Relaxed point defects in AlVFe2 (R3m)

Each is one defect in a periodic cell, named by the atoms that it adds and removes. Nearby atoms may have rearranged, and its site needn't be the most stable one. Unless it was free, the lattice is the bulk crystal's, which may come from another functional.

One Fe vacancy (Al56Fe111V56, net moment 2 μB), relaxed in r2SCAN:
223
Lattice="-9.9997 -3.464 0 7.9997 -6.928 0 1.9999 1.1547 26.1712" pbc="T T T"
Fe -2 -8.083 0.931
Fe -7.994 -4.616 0.931
Fe -0.005 -4.615 0.931
Fe 3.999 -4.625 0.931
Fe 1.995 -8.079 0.971
Fe -4.001 -4.625 0.971
Fe -1.994 -1.153 0.971
V -4 -2.309 1.521
V 0 -9.238 1.553
V -6.002 -5.775 1.551
V -1.999 -5.773 1.553
V 1.999 -5.771 1.551
V 5.999 -5.773 1.553
V 0.003 -2.31 1.551
Fe -4 -6.944 2.484
Fe -0.014 -6.92 2.484
Fe 4 -6.922 2.48
Fe -6.005 -3.467 2.48
Fe -1.995 -3.467 2.48
Fe 2 -3.464 2.476
Fe 0.014 0.008 2.484
V -2 -8.083 3.322
V 1.997 -8.08 3.321
V -7.996 -4.616 3.318
V -4.001 -4.622 3.321
V -0.004 -4.617 3.318
V 4 -4.623 3.318
V -1.996 -1.153 3.321
Fe -4 -2.309 4.027
Fe 0.003 -9.234 4.054
Fe -5.999 -5.776 4.05
Fe -2.004 -5.772 4.054
Fe 1.998 -5.773 4.05
Fe 6.001 -5.777 4.054
Fe 0.002 -2.308 4.05
Al -4.001 -6.93 4.928
Al -0.001 -6.926 4.928
Al 3.999 -6.93 4.926
Al -5.997 -3.463 4.926
Al -2.002 -3.462 4.926
Al 2 -3.464 4.925
Al 0.002 0 4.928
Fe -2 -8.083 5.741
Fe 2 -8.082 5.743
Fe -4.001 -4.619 5.743
Fe -0.001 -4.617 5.739
Fe 3.999 -4.62 5.739
Fe -2 -1.155 5.743
Fe 2.001 -1.155 5.739
V 0.001 -9.237 6.568
V -6 -5.773 6.568
V -2.001 -5.773 6.568
V 2 -5.773 6.568
V 5.999 -5.774 6.568
V -4 -2.309 6.568
V 0 -2.31 6.568
Fe -4 -6.928 7.365
Fe 0 -6.928 7.365
Fe 4 -6.928 7.365
Fe -6 -3.464 7.365
Fe -2 -3.464 7.365
Fe 2 -3.464 7.364
Fe 0 0 7.365
Al -2 -8.083 8.194
Al 2 -8.082 8.195
Al -4 -4.619 8.195
Al 0 -4.619 8.194
Al 4 -4.619 8.194
Al -2 -1.155 8.195
Al 2 -1.155 8.194
Fe 0 -9.237 8.995
Fe -6 -5.773 8.995
Fe -2 -5.773 8.995
Fe 2 -5.773 8.995
Fe 6 -5.773 8.995
Fe -4 -2.309 8.994
Fe 0 -2.309 8.995
V -4 -6.928 9.834
V 0 -6.928 9.834
V 4 -6.928 9.834
V -6 -3.464 9.834
V -2 -3.464 9.834
V 2 -3.464 9.834
V 0 0 9.834
Fe -2 -8.083 10.63
Fe 2 -8.083 10.629
Fe -4 -4.619 10.629
Fe 0 -4.619 10.629
Fe 4 -4.619 10.629
Fe -2 -1.155 10.629
Fe 2 -1.155 10.629
Al 0 -9.237 11.456
Al -2 -5.773 11.456
Al 2 -5.773 11.456
Al 6 -5.773 11.456
Al -4 -2.309 11.456
Al 0 -2.309 11.456
Al 4 -2.309 11.456
Fe -4 -6.928 12.261
Fe 0 -6.928 12.261
Fe 4 -6.928 12.261
Fe -6 -3.464 12.261
Fe -2 -3.464 12.261
Fe 2 -3.464 12.261
Fe 0 0 12.261
V -2 -8.083 13.099
V 2 -8.083 13.099
V -4 -4.619 13.099
V 0 -4.619 13.099
V 4 -4.619 13.099
V -2 -1.155 13.099
V 2 -1.155 13.099
Fe 0 -9.237 13.894
Fe -2 -5.773 13.894
Fe 2 -5.773 13.894
Fe 6 -5.773 13.894
Fe -4 -2.309 13.894
Fe 0 -2.309 13.894
Fe 4 -2.309 13.893
Al -4 -6.928 14.72
Al 0 -6.928 14.721
Al 4 -6.928 14.721
Al -6 -3.464 14.72
Al -2 -3.464 14.721
Al 2 -3.464 14.72
Al 0 0 14.721
Fe -2 -8.083 15.526
Fe 2 -8.083 15.526
Fe -4 -4.619 15.526
Fe 0 -4.619 15.526
Fe 4 -4.619 15.526
Fe -2 -1.155 15.526
Fe 2 -1.155 15.526
V 0 -9.237 16.364
V -2 -5.773 16.364
V 2 -5.773 16.364
V 6 -5.773 16.364
V -4 -2.309 16.364
V 0 -2.31 16.364
V 4 -2.309 16.364
Fe 0 -6.928 17.159
Fe 4 -6.928 17.159
Fe -6 -3.464 17.158
Fe -2 -3.464 17.159
Fe 2 -3.464 17.158
Fe 6 -3.464 17.158
Fe 0 0 17.159
Al -2 -8.082 17.985
Al 2 -8.083 17.985
Al -4 -4.618 17.984
Al 0.001 -4.619 17.985
Al 4 -4.619 17.984
Al -2 -1.155 17.985
Al 2 -1.155 17.984
Fe -0.001 -9.237 18.791
Fe -2 -5.772 18.791
Fe 2.001 -5.774 18.791
Fe 6 -5.774 18.789
Fe -3.999 -2.309 18.789
Fe -0.001 -2.309 18.789
Fe 4 -2.309 18.79
V 0 -6.928 19.631
V 3.998 -6.927 19.629
V -6.002 -3.465 19.629
V -2 -3.466 19.629
V 2.002 -3.465 19.629
V 6 -3.462 19.629
V 0.002 0.001 19.629
Fe -1.999 -8.081 20.425
Fe 1.998 -8.083 20.425
Fe -4 -4.617 20.423
Fe 0.001 -4.62 20.425
Fe 4.001 -4.619 20.423
Fe -2 -1.155 20.43
Fe 1.999 -1.155 20.423
Al 6 -5.767 21.243
Al -4.006 -2.312 21.243
Al 0.005 -2.313 21.243
Al 4 -2.309 21.249
Al -0.001 -9.237 21.251
Al -1.999 -5.773 21.251
Al 2 -5.775 21.251
Fe 0 -6.928 22.06
Fe 4 -6.929 22.061
Fe -6.007 -3.467 22.053
Fe -1.999 -3.463 22.061
Fe 2.006 -3.468 22.053
Fe 6 -3.456 22.053
Fe -0.001 0 22.061
V 1.997 -8.084 22.894
V -4 -4.617 22.89
V 0.003 -4.62 22.894
V 4.002 -4.619 22.89
V 8 -4.615 22.894
V -2 -1.155 22.869
V 1.998 -1.156 22.89
Fe -0.01 -9.242 23.675
Fe -1.999 -5.762 23.675
Fe 2.009 -5.78 23.675
Fe 6.001 -5.76 23.657
Fe -4.012 -2.315 23.658
Fe 0.011 -2.317 23.657
Fe 4 -2.309 23.676
Al 0 -6.928 24.533
Al 4.027 -6.944 24.54
Al -6.014 -3.469 24.531
Al 2.012 -3.474 24.531
Al -2 -3.432 24.54
Al 6.002 -3.449 24.531
Al -0.028 -0.016 24.54
Fe 2.024 -8.085 25.379
Fe -3.992 -4.593 25.379
Fe -0.01 -4.597 25.379
Fe 4.018 -4.639 25.379
Fe 7.985 -4.638 25.379
Fe 1.973 -1.161 25.379
Al -2.001 -5.776 26.137
Al 1.998 -5.771 26.137
Al 6.001 -5.827 26.135
Al -7.997 -2.309 26.137
Al -3.954 -2.281 26.135
Al -0.047 -2.284 26.135
Al 4 -2.309 26.131
